Relaxed structures: amorphous SiO2/HfO2 with an oxide layer of 75% Gd and 25% La

Each slab has the added oxide between SiO2 below and HfO2 above. Learned potentials melted, quenched and relaxed it. DFT then relaxed only its middle, for up to 12 steps.

A slab (Gd6Hf24La2O108Si24), relaxed in r2SCAN:
164
Lattice="10.5 0 0 0 10.5 0 0 0 29" pbc="T T F"
O 8.869 8.301 5.192
O 10.175 5.834 5.313
O 0.759 0.532 5.449
O 6.502 7.397 5.439
O 6.655 10.052 5.442
O 0.396 3.266 5.495
O 6.299 2.237 5.578
O 8.28 4 5.593
O 0.887 8.255 5.754
Si 7.415 8.677 5.836
Si 10.03 7.358 5.88
Si 9.808 4.388 5.987
O 5.803 4.938 5.991
Si 6.811 3.659 6.185
Si 0.844 1.93 6.3
Si 6.358 0.833 6.423
Si 0.954 9.727 6.435
Si 6.037 6.415 6.634
O 2.39 1.992 6.863
O 4.859 0.7 7.139
O 2.43 9.941 7.103
O 7.738 0.859 7.322
O 4.779 7.23 7.276
O 9.678 7.114 7.443
O 10.222 1.77 7.499
O 7.6 8.695 7.478
O 10.159 9.803 7.457
Si 3.263 0.778 7.573
O 9.866 4.404 7.602
O 6.827 3.411 7.781
O 7.197 6.24 7.793
Si 9.21 0.554 7.969
Si 8.287 7.394 8.211
O 2.878 5.903 8.343
O 4.265 3.652 8.6
Si 3.914 7.117 8.619
Si 5.804 3.184 9.073
O 1.518 3.792 9.088
Si 10.427 4.212 9.106
O 3.358 0.916 9.181
Si 2.977 4.483 9.17
O 3.616 8.545 9.241
O 8.983 0.271 9.506
Gd 5.435 10.05 9.507
O 5.928 1.666 9.551
O 5.045 6.55 9.705
O 8.568 7.565 9.773
O 9.493 3.14 9.867
O 10.345 5.613 9.942
O 6.065 4.201 10.351
O 1.447 0.01 10.57
O 3.435 4.845 10.717
Si 9.793 6.934 10.678
Si 2.895 0.736 10.804
Si 5.021 5.358 10.816
O 0.53 7.972 10.814
Si 8.477 0.106 11.023
O 7.043 9.869 11.077
O 4.122 10.204 11.292
Si 9.345 2.795 11.473
Si 0.705 9.443 11.55
O 8.232 1.587 11.658
O 3.009 1.959 11.806
O 9.664 9.878 11.86
O 0.249 2.434 12.064
O 9.116 6.611 12.129
O 8.696 4.101 12.168
O 5.213 6.095 12.214
Gd 3.62 7.875 12.247
O 1.752 9.252 12.751
La 5.779 0.306 13.052
Si 9.408 5.242 13.062
O 5.33 8.69 13.221
O 0.473 5.138 13.397
Gd 1.757 2.922 13.486
Gd 6.81 6.79 13.732
O 2.859 7.118 14.153
O 8.534 5.468 14.38
O 6.039 4.819 14.58
O 4.163 0.752 14.705
O 9.182 2.801 14.815
O 1.12 1.34 14.863
O 7.912 8.566 14.871
O 2.382 4.511 15.056
Hf 1.21 6.195 15.104
O 0.336 8.09 15.067
La 2.177 9.713 15.058
Hf 7.55 3.763 15.48
Gd 4.226 5.661 15.543
O 6.232 2.15 15.583
O 5.784 7.379 15.723
Si 5.168 1.001 15.986
Si 6.744 8.654 16.016
O 5.994 10.074 16.03
Hf 10.092 1.616 16.186
O 8.871 0.124 16.43
Hf 9.569 8.756 16.455
O 2.423 6.788 16.748
O 10.451 5.971 16.778
O 0.781 10.085 16.847
O 7.622 5.186 16.917
O 4.332 1.147 17.346
O 8.619 2.886 17.272
O 7.666 8.242 17.33
O 5.004 5.325 17.557
O 0.654 1.83 18.025
Hf 9.32 4.725 18.076
Hf 6.751 6.534 18.177
Hf 1.286 6.768 18.317
O 10.362 8.295 18.311
O 5.301 8.026 18.456
O 0.798 4.843 18.86
Hf 0.804 10.147 18.852
O 2.245 8.605 18.992
O 8.475 6.078 19.134
Gd 7.871 1.764 19.197
O 5.681 3.015 19.158
Hf 4.46 4.594 19.244
Hf 4.324 1.517 19.301
O 2.977 3.206 19.426
Hf 0.914 2.949 19.614
O 2.975 6.172 19.639
O 9.436 3.368 19.68
Hf 3.951 8.012 19.72
O 9.681 0.396 19.814
O 2.488 0.556 19.829
O 5.941 0.484 19.863
O 5.895 5.81 19.927
O 4.305 1.846 21.482
O 0.801 1.851 21.483
O 7.809 1.85 21.487
O 0.805 7.102 21.495
O 4.307 7.097 21.492
O 7.812 7.099 21.491
O 0.808 4.574 21.691
O 4.304 4.57 21.681
O 7.81 4.573 21.686
O 0.809 9.821 21.683
O 4.31 9.819 21.677
O 7.813 9.822 21.68
Hf 2.559 0.437 21.962
Hf 6.061 0.437 21.966
Hf 9.56 0.441 21.969
Hf 2.558 5.688 21.978
Hf 6.057 5.688 21.972
Hf 9.559 5.691 21.979
Hf 0.806 3.099 23.073
Hf 4.305 3.099 23.068
Hf 7.807 3.102 23.073
Hf 0.81 8.355 23.078
Hf 4.311 8.353 23.073
Hf 7.812 8.353 23.073
O 2.555 1.806 23.434
O 6.056 1.806 23.439
O 9.557 1.808 23.443
O 2.559 7.06 23.449
O 6.062 7.057 23.443
O 2.559 4.248 23.506
O 6.054 4.248 23.496
O 9.556 4.25 23.505
O 9.559 7.061 23.453
O 2.562 9.502 23.496
O 6.06 9.5 23.494
O 9.56 9.504 23.501

A slab (Gd6Hf24La2O108Si24), relaxed in r2SCAN:
164
Lattice="10.5 0 0 0 10.5 0 0 0 29" pbc="T T F"
O 4.819 0.511 5.071
O 2.461 5.691 5.235
O 5.513 8.206 5.223
O 1.726 8.403 5.338
O 7.354 10.024 5.339
O 10.147 10.12 5.311
O 2.208 0.648 5.399
O 3.628 3.132 5.425
O 5.112 5.533 5.412
O 7.657 6.452 5.376
O 10.402 6.494 5.605
Si 3.611 1.467 5.748
Si 5.764 9.775 5.667
Si 3.704 4.766 5.838
Si 6.106 6.777 5.815
Si 1.202 9.896 5.818
Si 1.471 6.856 5.873
Si 8.765 9.824 6.156
Si 8.962 6.721 6.347
O 8.879 8.307 6.752
O 8.666 0.412 7.346
O 3.866 1.414 7.348
O 5.441 9.821 7.274
O 6.324 6.992 7.421
O 1.096 9.805 7.422
O 8.414 3.063 7.493
O 3.632 4.993 7.458
O 1.766 6.825 7.482
O 8.94 5.704 7.627
Si 7.987 1.631 8.142
Si 5.03 0.634 8.165
O 6.371 1.542 8.215
Si 3.048 6.274 8.303
Si 8.961 4.293 8.423
O 4.09 7.516 8.501
O 0.04 3.918 8.784
O 1.114 1.369 8.927
Si 5.625 7.471 8.892
Si 1.312 10.252 8.951
O 2.658 3.397 9.395
Si 1.108 2.849 9.639
O 2.702 9.637 9.583
O 4.659 0.639 9.696
O 8.509 1.459 9.65
O 7.93 4.464 9.685
O 2.398 6.013 9.737
O 5.303 3.789 9.879
O 5.446 8.759 9.946
O 0.098 9.604 9.852
O 6.051 6.313 9.98
Si 6.5 4.787 10.339
Si 4.148 9.771 10.393
Si 3.811 3.517 10.501
Si 8.368 1.261 11.222
O 1.09 2.591 11.239
Si 2.49 6.091 11.337
Si 10.489 9.892 11.436
O 3.639 4.856 11.544
O 3.839 2.378 11.638
O 7.391 0.024 11.729
O 9.793 0.812 11.789
O 7.975 2.678 11.797
O 3.268 7.401 11.886
O 6.523 4.766 12.023
O 1.449 10.036 12.046
O 4.093 10.127 11.958
O 1.138 5.833 12.104
O 9.538 8.836 12.238
O 7.042 7.968 12.472
Hf 2.24 1.42 12.722
Si 7.993 9.209 12.665
Gd 5.235 6.894 12.782
Si 7.446 3.64 12.98
Gd 5.594 0.345 13.544
Gd 4.301 3.663 13.511
O 6.338 2.755 13.753
O 2.008 3.112 13.787
O 8.585 4.376 13.771
La 2.106 8.622 13.884
La 0.356 4.812 13.983
O 4.592 8.699 14.031
O 3.949 1.556 14.076
O 7.818 9.85 14.147
O 4.088 5.666 14.359
O 1.75 0.38 14.453
O 1.486 6.663 14.882
Si 4.945 8.602 15.616
O 6.238 7.672 15.854
Gd 2.559 1.966 15.953
O 5.263 10.187 15.978
Hf 2.9 5.872 16.092
O 1.661 4.104 16.239
Gd 8.153 8.864 16.163
O 3.683 7.88 16.361
O 9.72 7.471 16.478
O 4.473 5.16 17.099
O 4.402 2.191 17.311
O 1.145 1.812 17.572
O 9.058 9.972 17.826
O 1.789 5.965 17.913
Hf 5.471 0.482 17.965
O 6.654 9.176 18.008
O 6.78 2.12 18.08
O 6.86 5.433 18.11
Gd 5.503 7.181 18.118
Hf 0.599 3.798 18.181
Hf 5.496 3.819 18.224
Hf 0.153 7.261 18.169
O 1.134 9.095 18.159
O 9.736 5.269 18.53
Hf 0.114 0.469 18.669
O 3.957 10.108 18.733
O 9.64 2.508 18.787
O 9.119 7.588 19.404
O 3.814 7.374 19.455
O 4.311 4.355 19.633
Hf 8.055 5.741 19.648
Hf 2.552 9.056 19.641
Hf 7.959 9.257 19.613
Hf 7.957 2.006 19.714
Hf 2.815 5.651 19.733
O 1.435 4.064 19.907
O 6.572 0.388 19.989
O 1.409 0.202 20.14
O 9.164 0.342 20.13
O 7.056 3.854 20.075
O 1.352 7.303 20.126
O 6.749 7.345 20.076
O 2.62 2.109 21.745
O 2.616 5.608 21.745
O 2.622 9.123 21.746
O 7.873 2.11 21.763
O 7.868 5.613 21.762
O 7.877 9.119 21.764
O 0.091 2.11 21.95
O 0.088 5.609 21.946
O 5.342 5.614 21.949
O 5.347 2.112 21.955
O 0.093 9.111 21.951
O 5.348 9.115 21.954
Hf 1.208 0.362 22.232
Hf 6.462 0.363 22.249
Hf 1.204 3.86 22.229
Hf 6.458 3.862 22.245
Hf 1.203 7.36 22.228
Hf 6.457 7.363 22.246
Hf 3.867 2.111 23.336
Hf 9.125 2.107 23.346
Hf 3.866 5.611 23.334
Hf 9.122 5.608 23.345
Hf 3.87 9.115 23.334
Hf 9.127 9.11 23.346
O 2.577 0.366 23.707
O 7.831 0.362 23.725
O 2.573 3.863 23.702
O 7.827 3.861 23.719
O 2.574 7.364 23.697
O 7.827 7.362 23.719
O 5.017 0.362 23.768
O 10.274 0.359 23.766
O 5.013 3.864 23.763
O 10.27 3.859 23.764
O 5.012 7.362 23.765
O 10.27 7.356 23.761

A slab (Gd6Hf24La2O108Si24), relaxed in r2SCAN:
164
Lattice="10.5 0 0 0 10.5 0 0 0 29" pbc="T T F"
O 3.032 5.545 5.05
O 3.666 2.724 5.127
O 1.016 7.548 5.084
O 10.329 9.98 5.275
O 8.821 7.913 5.351
O 4.324 0.111 5.511
O 6.169 8.656 5.475
O 1.853 0.997 5.658
O 6.963 6.157 5.715
Si 2.386 6.914 5.732
O 3.54 8.05 5.713
O 9.912 2.078 5.771
Si 3.625 4.202 5.816
Si 10.304 8.427 5.753
Si 3.38 1.358 5.978
Si 7.364 7.682 6.018
Si 0.332 0.782 6.094
Si 4.714 9.126 6.056
O 7.902 3.769 6.203
O 5.187 4.408 6.184
O 10.488 4.592 6.495
Si 9.413 3.357 6.639
Si 6.7 4.818 6.561
O 2.556 3.998 7.04
O 1.871 6.428 7.216
O 10.494 8.426 7.383
Si 1.29 4.928 7.451
O 3.558 1.579 7.585
O 7.48 7.823 7.618
O 0.295 0.471 7.697
O 4.841 9.188 7.657
O 9.469 2.91 8.199
O 6.757 5.049 8.172
Si 10.331 9.633 8.473
O 4.723 3.605 8.799
Si 4.168 2.138 8.959
O 0.911 4.575 8.968
Si 7.656 8.351 9.129
O 8.845 9.501 9.105
Si 5.011 9.843 9.134
O 5.298 0.97 9.305
Si 5.713 4.758 9.424
Si 10.3 3.498 9.463
O 6.325 9.097 9.691
O 0.944 9.441 9.65
O 4.865 6.041 9.862
O 3.628 9.553 9.942
O 7.944 7.115 10.139
O 3.142 2.171 10.208
O 0.533 2.337 10.333
O 9.275 4.303 10.391
O 6.415 3.96 10.64
Si 2.163 9.546 10.7
Si 1.882 2.024 11.197
O 1.9 0.428 11.623
Gd 6.712 2.161 11.684
Gd 4.117 6.916 11.697
Si 7.752 6.978 11.763
O 2.297 8.423 11.816
Si 9.297 4.33 12.002
O 5.984 0.096 12.095
O 6.271 7.129 12.29
O 8.916 8.005 12.273
O 8.165 5.461 12.434
O 8.813 2.832 12.461
O 0.231 4.828 12.527
O 1.942 2.892 12.558
O 2.921 5.366 12.563
Si 1.739 4.466 13.141
Si 5.307 10.032 13.402
O 4.346 8.636 13.517
O 6.285 3.038 13.623
Si 9.422 8.438 13.746
O 4.329 0.632 14.099
O 0.463 8.038 14.106
La 2.197 9.672 14.104
O 9.117 10.029 14.058
Hf 6.932 4.744 14.354
Gd 9.089 2.102 14.596
O 6.34 9.491 14.566
O 1.519 4.616 14.741
O 8.478 7.637 14.835
O 8.844 4.359 14.872
O 5.603 6.115 14.942
O 0.513 1.307 15.262
Hf 5.203 7.945 15.383
La 10.351 6.018 15.641
O 7.553 1.064 15.766
Gd 5.374 1.762 15.806
Hf 8.067 9.592 15.845
O 6.556 3.743 16.04
O 3.463 8.558 16.184
O 2.81 0.664 16.31
Si 1.404 1.431 16.577
O 9.826 9.01 16.598
O 6.561 8.513 16.817
O 1.423 2.802 17.395
O 4.579 3.078 17.559
O 1.046 5.86 17.731
O 4.944 0.285 17.768
O 7.958 5.514 17.815
O 0.955 0.465 17.885
Hf 6.322 4.353 17.881
Gd 2.819 4.451 17.913
O 4.804 5.745 17.901
Hf 3.034 9.725 17.906
O 8.159 10.35 18.167
Hf 10.143 9.448 18.445
Hf 6.27 9.451 18.605
O 1.517 8.524 18.699
O 4.362 8.546 18.898
O 6.856 2.722 18.974
O 9.603 7.753 19.273
O 9.843 2.595 19.37
Gd 4.645 1.844 19.464
Hf 0.96 6.697 19.494
Hf 8.271 1.464 19.597
Hf 1.172 1.839 19.569
Hf 8.194 6.347 19.569
Hf 4.816 6.743 19.607
O 6.681 7.783 19.605
O 2.838 0.374 19.747
O 2.695 3.091 19.696
O 2.886 5.909 19.896
O 6.347 5.304 20.039
O 9.959 0.159 20.108
O 6.435 0.285 20.114
O 9.94 5.436 20.126
O 1.149 1.421 21.702
O 4.657 1.423 21.697
O 8.159 1.417 21.706
O 1.146 6.668 21.702
O 4.655 6.668 21.698
O 8.151 6.667 21.702
O 1.15 4.144 21.89
O 4.653 4.147 21.891
O 8.15 4.14 21.891
O 1.154 9.396 21.893
O 4.658 9.398 21.881
O 8.16 9.393 21.893
Hf 2.907 0.015 22.18
Hf 6.41 0.016 22.18
Hf 9.907 0.016 22.191
Hf 2.901 5.264 22.183
Hf 6.404 5.264 22.185
Hf 9.899 5.263 22.183
Hf 1.152 2.679 23.282
Hf 4.654 2.681 23.28
Hf 8.152 2.679 23.286
Hf 1.151 7.93 23.282
Hf 4.654 7.933 23.275
Hf 8.153 7.928 23.284
O 2.908 1.391 23.647
O 6.404 1.392 23.649
O 2.902 6.644 23.648
O 9.907 1.391 23.663
O 2.901 3.832 23.71
O 6.402 3.833 23.715
O 9.901 3.831 23.711
O 6.404 6.642 23.654
O 9.901 6.639 23.654
O 2.907 9.083 23.705
O 6.402 9.083 23.705
O 9.904 9.081 23.718

A slab (Gd6Hf24La2O108Si24), relaxed in r2SCAN:
164
Lattice="10.5 0 0 0 10.5 0 0 0 29" pbc="T T F"
O 9.397 2.346 5.043
O 8.346 4.826 5.05
O 0.727 4.237 5.076
Si 9.644 3.925 5.444
O 1.41 1.772 5.512
O 10.32 10.194 5.533
O 3.377 3.662 5.72
O 6.551 6.678 5.656
Si 10.37 1.303 5.828
Si 1.814 3.294 5.923
O 2.364 9.515 6.037
Si 7.235 5.285 6.166
O 6.019 4.172 6.311
O 4.699 8.564 6.261
Si 0.819 9.331 6.488
O 4.219 6.012 6.581
Si 5.361 7.169 6.648
Si 4.443 4.417 6.704
O 0.429 7.787 6.816
O 9.6 4.135 7.031
Si 3.451 9.07 7.165
O 9.992 1.498 7.41
O 1.483 3.366 7.52
O 7.773 5.666 7.676
O 2.749 7.837 8.003
O 0.869 9.965 7.988
Si 0.24 4.218 8.15
O 4.112 3.984 8.228
Si 1.226 7.245 8.165
O 5.928 7.349 8.176
O 4.053 10.207 8.168
O 0.948 5.666 8.261
Si 10.428 0.563 8.663
Si 6.993 6.356 8.911
O 6.451 0.506 8.993
O 9.007 0.056 9.283
Si 4.881 0.442 9.342
O 10.26 3.597 9.55
O 4.37 1.931 9.662
O 7.503 2.597 9.697
Si 3.743 3.399 9.675
O 6.446 5.053 9.726
O 0.779 7.652 9.684
O 0.709 1.164 9.942
Si 7.726 0.888 10.015
O 7.915 7.108 10.029
O 2.212 3.267 10.098
Si 0.762 2.715 10.508
Si 7.306 3.935 10.541
O 4.624 10.197 10.767
O 4.285 4.363 10.863
O 7.211 10.039 11.118
O 8.522 4.835 11.219
Si 1.002 7.052 11.211
O 8.663 1.397 11.376
Si 8.472 6.452 11.437
O 1.569 5.64 11.596
O 9.894 7.176 11.743
O 6.459 3.53 11.948
O 1.759 8.329 11.894
Si 5.758 9.82 11.852
La 9.693 9.818 11.869
O 0.539 2.744 12.076
O 5.501 8.251 12.17
Si 4.989 4.25 12.305
O 7.581 6.851 12.735
O 5.233 5.713 12.977
O 5.826 0.288 13.196
Gd 7.665 1.854 13.231
Gd 1.815 4.055 13.246
Si 6.021 7.119 13.203
O 4.118 3.328 13.28
Si 2.03 8.814 13.449
O 0.679 9.723 13.625
O 3.318 9.77 13.778
O 8.555 10.439 13.797
O 2.216 7.569 14.46
Gd 4.017 1.286 14.558
O 2.021 2.199 14.608
O 5.899 7.766 14.689
O 0.454 4.84 14.789
O 9.169 2.75 14.942
O 6.304 2.203 15.099
La 0.333 0.809 15.277
Gd 7.045 9.676 15.332
Si 9.864 4.108 15.667
Gd 3.656 8.476 15.819
O 8.407 4.722 16.133
O 5.092 10.306 16.128
O 2.016 10.092 16.273
O 8.508 0.64 16.403
Hf 7.577 2.55 16.424
O 10.455 3.764 17.185
O 3.701 6.561 17.748
O 6.774 3.88 17.842
O 7.063 9.256 17.803
O 3.672 3.92 17.868
Gd 1.752 5.154 17.86
O 0.099 1.146 17.97
O 6.806 1.375 17.984
O 6.915 6.42 18.021
O 10.286 6.384 17.966
O 3.568 9.134 18.018
O 10.431 9.172 17.966
O 3.504 1.159 18.077
Hf 8.616 5.271 18.171
Hf 1.793 10.319 18.25
Hf 5.208 10.419 18.26
Hf 8.827 10.354 18.308
Hf 5.188 5.151 18.36
O 1.627 3.627 19.441
O 8.79 3.621 19.353
Hf 0.025 2.461 19.467
Hf 3.444 2.582 19.455
Hf 3.483 7.733 19.493
Hf 10.481 7.742 19.467
Hf 6.997 7.836 19.488
Hf 6.884 2.596 19.572
O 1.736 8.861 19.688
O 5.3 8.93 19.7
O 5.215 3.735 19.847
O 1.789 6.386 19.834
O 8.711 8.874 19.753
O 8.716 1.138 19.905
O 1.723 1.152 19.964
O 5.267 1.177 19.954
O 5.162 6.391 19.962
O 8.666 6.359 19.956
O 3.476 2.282 21.582
O 6.976 2.284 21.583
O 10.47 2.286 21.585
O 3.475 7.534 21.594
O 6.976 7.536 21.596
O 10.468 7.538 21.597
O 3.478 5.009 21.786
O 6.979 5.009 21.788
O 10.478 5.011 21.79
O 3.477 10.255 21.78
O 6.978 10.256 21.783
O 10.477 10.258 21.783
Hf 1.727 0.872 22.066
Hf 5.229 0.871 22.066
Hf 8.727 0.874 22.068
Hf 1.728 6.124 22.08
Hf 5.229 6.123 22.079
Hf 8.727 6.127 22.083
Hf 3.478 3.533 23.169
Hf 6.979 3.533 23.171
Hf 10.478 3.535 23.172
Hf 3.477 8.789 23.175
Hf 6.978 8.789 23.177
Hf 10.476 8.791 23.178
O 1.726 2.241 23.536
O 5.227 2.24 23.538
O 8.726 2.241 23.543
O 1.725 7.495 23.55
O 1.731 4.681 23.602
O 5.228 4.68 23.601
O 8.729 4.682 23.604
O 5.226 7.494 23.551
O 8.725 7.495 23.558
O 1.728 9.936 23.597
O 5.226 9.936 23.598
O 8.728 9.938 23.6

A slab (Gd6Hf24La2O108Si24), relaxed in r2SCAN:
164
Lattice="10.5 0 0 0 10.5 0 0 0 29" pbc="T T F"
O 9.19 0.723 5.044
O 6.332 1.3 5.023
O 3.861 0.31 5.186
O 1.359 10.039 5.269
O 3.289 8.157 5.45
O 3.444 5.372 5.602
Si 7.74 1.018 5.797
Si 2.856 9.693 5.832
Si 10.483 0.13 5.915
Si 4.929 1.329 5.877
O 4.402 2.863 5.957
Si 3.821 6.833 6.229
O 5.456 6.79 6.246
O 7.414 4.981 6.516
O 1.947 3.514 6.602
Si 3.469 4.04 6.552
O 8.003 7.577 6.612
O 7.447 10.14 6.579
O 0.426 1.409 6.785
O 7.867 2.301 6.784
O 9.841 3.925 6.75
O 9.927 9.384 6.788
Si 6.879 6.454 6.941
Si 0.567 2.962 7.176
Si 8.284 3.799 7.212
Si 8.409 9.022 7.217
O 5.157 0.792 7.41
O 3.045 9.826 7.462
O 3.082 6.84 7.707
O 3.98 4.497 8.057
O 5.314 8.679 8.23
Si 4.472 10.071 8.236
O 6.716 6.516 8.56
O 0.556 2.949 8.794
O 8.104 3.951 8.803
O 8.279 9.181 8.809
O 10.208 5.481 9.179
Si 2.931 6.652 9.312
Si 9.732 3.946 9.415
Si 5.815 7.617 9.388
O 3.307 2.473 9.62
Si 3.857 3.97 9.641
O 4.179 0.002 9.751
O 1.545 7.316 9.869
O 2.752 5.147 10.024
O 4.368 7.114 9.991
O 1.58 0.579 10.251
Si 0.113 6.586 10.317
Si 3.09 1.036 10.398
Si 8.316 8.811 10.37
O 9.437 7.657 10.516
O 6.769 8.182 10.608
O 9.58 3.339 10.886
O 4.942 4.066 10.856
Gd 10.254 1.128 11.181
O 8.706 10.102 11.201
O 0.254 5.752 11.67
O 7.283 4.708 11.91
O 3.514 1.181 11.957
Si 5.761 4.352 12.302
La 2.308 5.28 12.727
Hf 9.056 4.272 12.775
O 1.19 0.664 13.139
O 9.919 2.344 13.101
O 4.985 5.583 13.079
Si 2.666 1.525 13.293
O 2.301 3.111 13.333
O 5.729 3.099 13.393
Gd 6.531 7.39 13.915
O 0.078 5.012 13.986
O 8.384 6.223 13.957
Si 10.473 1.228 14.149
O 8.096 3.548 14.303
O 9.336 0.125 14.399
O 3.342 0.992 14.637
Si 6.719 2.856 14.751
O 2.531 5.698 14.939
Si 9.662 6.079 14.954
O 7.089 9.221 14.956
O 7.021 1.292 15.084
Si 7.996 0.002 15.344
O 10.45 7.429 15.251
O 0.682 1.738 15.497
O 5.462 7.074 15.655
Gd 1.075 3.991 15.771
Gd 4.533 5.094 15.752
O 6.055 3.591 16.022
O 9.571 5.104 16.239
Gd 1.823 7.382 16.297
Hf 2.491 0.991 16.423
O 2.317 9.506 16.356
O 2.925 3.155 16.513
O 8.449 10.343 16.898
La 5.925 9.031 17.465
O 1.411 5.503 17.64
O 3.833 0.371 17.873
O 4.372 5.306 17.981
O 0.907 0.243 18.106
O 0.85 2.939 18.141
O 3.897 7.99 18.109
O 7.612 2.736 18.241
Gd 9.335 4.149 18.238
O 7.484 5.427 18.192
O 0.77 8.116 18.216
O 7.931 8.124 18.188
Hf 9.562 9.314 18.378
O 4.354 2.871 18.545
Hf 2.641 4.024 18.539
Hf 6.04 4.062 18.624
Hf 2.465 9.42 18.637
O 6.11 0.31 19.326
O 9.355 0.3 19.635
Hf 4.367 1.324 19.734
Hf 0.73 1.577 19.7
O 9.616 5.683 19.733
Hf 0.826 6.685 19.743
Hf 4.293 6.695 19.717
Hf 7.71 6.757 19.692
Hf 7.712 1.487 19.767
O 2.545 5.537 19.944
O 5.954 7.975 20.033
O 2.566 0.303 20.076
O 5.9 5.453 20.085
O 2.395 2.817 20.186
O 9.525 2.756 20.185
O 2.471 8.073 20.22
O 9.56 8.15 20.164
O 6.072 2.745 20.276
O 0.752 1.648 21.83
O 4.249 1.649 21.831
O 7.751 1.649 21.831
O 0.753 6.899 21.834
O 4.25 6.898 21.835
O 7.748 6.9 21.835
O 0.75 4.17 22.023
O 4.25 4.171 22.027
O 7.751 4.171 22.025
O 0.75 9.42 22.025
O 4.253 9.423 22.024
O 7.749 9.42 22.028
Hf 2.499 3.053 22.315
Hf 6 3.053 22.316
Hf 9.5 3.052 22.315
Hf 2.501 8.303 22.318
Hf 5.999 8.302 22.321
Hf 9.5 8.303 22.319
Hf 0.751 0.387 23.411
Hf 4.252 0.387 23.413
Hf 7.751 0.386 23.414
Hf 0.751 5.636 23.413
Hf 4.249 5.637 23.416
Hf 7.75 5.637 23.414
O 2.499 1.677 23.788
O 6.001 1.671 23.783
O 9.5 1.672 23.784
O 2.498 4.485 23.842
O 6.001 4.481 23.845
O 9.501 4.483 23.843
O 2.5 6.927 23.791
O 5.997 6.922 23.79
O 9.5 6.923 23.788
O 2.502 9.737 23.841
O 5.999 9.731 23.849
O 9.501 9.733 23.846

A slab (Gd6Hf24La2O108Si24), relaxed in r2SCAN:
164
Lattice="10.5 0 0 0 10.5 0 0 0 29" pbc="T T F"
O 3.067 4.83 5.17
O 4.667 7.1 5.239
O 5.625 4.54 5.29
O 2.52 8.545 5.365
O 5.421 1.825 5.551
O 1.335 2.779 5.58
O 0.708 10.421 5.623
Si 4.436 5.567 5.684
O 0.04 7.7 5.7
O 4.965 9.688 5.683
O 9.241 5.176 5.811
O 7.597 3.036 6.049
Si 4.02 8.399 5.975
O 3.071 0.876 6.072
Si 1.106 8.886 6.083
Si 1.522 1.25 6.186
Si 5.995 3.208 6.155
Si 2.011 4.146 6.212
Si 4.64 0.647 6.317
Si 10.241 6.297 6.478
O 1.077 5.396 6.666
Si 8.636 4.002 6.78
O 4.352 5.691 7.305
O 9.753 3.099 7.521
O 2.792 3.655 7.566
O 3.855 8.33 7.604
O 1.115 1.322 7.731
O 5.402 3.393 7.679
O 1.316 8.785 7.71
O 5.012 0.699 7.901
O 7.817 4.798 7.936
O 9.558 6.74 7.898
Si 4.153 4.334 8.164
Si 10.461 2.067 8.539
Si 2.661 8.774 8.627
Si 8.626 5.834 8.866
O 2.981 10.206 9.283
Si 4.509 0.291 9.363
O 9.835 0.962 9.601
O 0.583 3.056 9.663
O 4.161 4.558 9.739
O 7.564 6.674 9.74
O 2.568 7.63 9.748
O 9.685 5.233 9.904
O 5.481 9.6 9.916
O 4.454 1.506 10.388
O 1.75 5.063 10.502
Si 0.295 4.32 10.631
Gd 5.904 3.316 10.766
O 8.062 3.233 10.862
Si 3.187 4.735 11.117
Si 10.283 0.782 11.191
Si 7.207 6.506 11.316
Si 2.819 7.504 11.337
Si 5.368 9.096 11.449
O 10.461 9.679 11.434
O 6.204 5.316 11.675
O 6.341 7.873 11.748
O 3.796 8.742 11.744
O 3.589 6.16 11.794
O 1.098 1.459 11.896
O 3.546 3.47 12.012
O 1.396 7.577 12.094
O 9.087 1.306 12.227
O 0.067 4.171 12.211
Si 7.983 2.564 12.329
Gd 3.343 1.232 12.394
O 8.358 6.546 12.439
O 5.619 10.349 12.415
O 6.428 2.237 12.541
Si 0.684 8.949 12.698
O 1.798 9.776 13.539
O 8.457 3.33 13.707
Gd 10.155 5.974 13.681
O 10.199 8.313 13.8
Gd 10.489 2.303 13.917
Si 5.695 0.109 14.055
La 6.501 6.662 14.175
O 4.504 1.185 14.308
O 5.258 9.094 14.565
O 7.187 0.288 14.666
O 10.373 0.361 14.945
O 0.616 4.178 14.885
O 5.852 4.602 14.995
O 8.496 5.712 15.18
Hf 0.847 9.121 15.508
Hf 7.715 3.803 15.67
O 2.974 5.073 15.829
O 0.755 6.944 15.758
O 2.809 8.264 15.908
Hf 8.656 0.302 15.994
O 8.976 2.299 16.047
O 2.462 2.634 16.084
Si 1.677 4.073 16.074
Hf 4.543 3.53 16.163
O 6.232 7.458 16.341
O 6.276 2.589 16.445
Hf 4.605 8.801 16.442
O 9.561 8.964 16.527
Hf 2.36 6.657 17.11
O 1.431 10.201 17.209
O 4.388 0.025 17.28
La 9.451 6.702 17.319
O 1.054 4.763 17.445
O 4.845 4.873 17.626
O 7.624 4.955 17.599
O 7.694 10.491 17.72
O 4.188 7.406 17.93
Hf 2.623 1.096 17.988
O 4.111 2.575 18.109
Hf 6.055 6.46 18.087
Gd 5.981 1.264 18.273
O 1.072 7.321 18.404
O 7.603 7.628 18.748
O 1.52 2.409 18.856
O 9.471 2.948 19.154
Gd 0.993 9.294 19.341
Hf 0.733 4.028 19.444
Hf 4.502 4.042 19.494
Hf 8.004 4.073 19.49
Hf 7.864 9.456 19.476
O 6.289 2.979 19.585
O 2.651 0.155 19.734
O 2.677 4.948 19.821
O 9.608 5.408 19.861
O 6.005 5.499 19.901
O 9.617 10.235 19.887
O 6.265 10.441 19.973
O 0.908 4.07 21.57
O 4.405 4.068 21.571
O 7.905 4.069 21.569
O 0.906 9.32 21.568
O 4.405 9.318 21.569
O 7.906 9.319 21.566
O 0.908 1.347 21.762
O 4.407 1.346 21.763
O 7.906 1.346 21.762
O 0.907 6.596 21.763
O 4.407 6.595 21.766
O 7.907 6.595 21.762
Hf 2.656 0.233 22.053
Hf 6.156 0.233 22.052
Hf 9.657 0.234 22.051
Hf 2.656 5.482 22.055
Hf 6.156 5.482 22.054
Hf 9.657 5.483 22.053
Hf 0.907 2.818 23.152
Hf 4.407 2.818 23.154
Hf 7.907 2.818 23.153
Hf 0.907 8.07 23.153
Hf 4.408 8.068 23.153
Hf 7.907 8.069 23.15
O 2.654 4.113 23.529
O 6.156 4.114 23.528
O 9.656 4.112 23.526
O 2.654 9.364 23.526
O 6.157 9.364 23.526
O 9.655 9.363 23.523
O 2.658 1.671 23.577
O 6.157 1.673 23.577
O 9.656 1.671 23.576
O 2.657 6.922 23.578
O 6.158 6.924 23.576
O 9.657 6.922 23.578
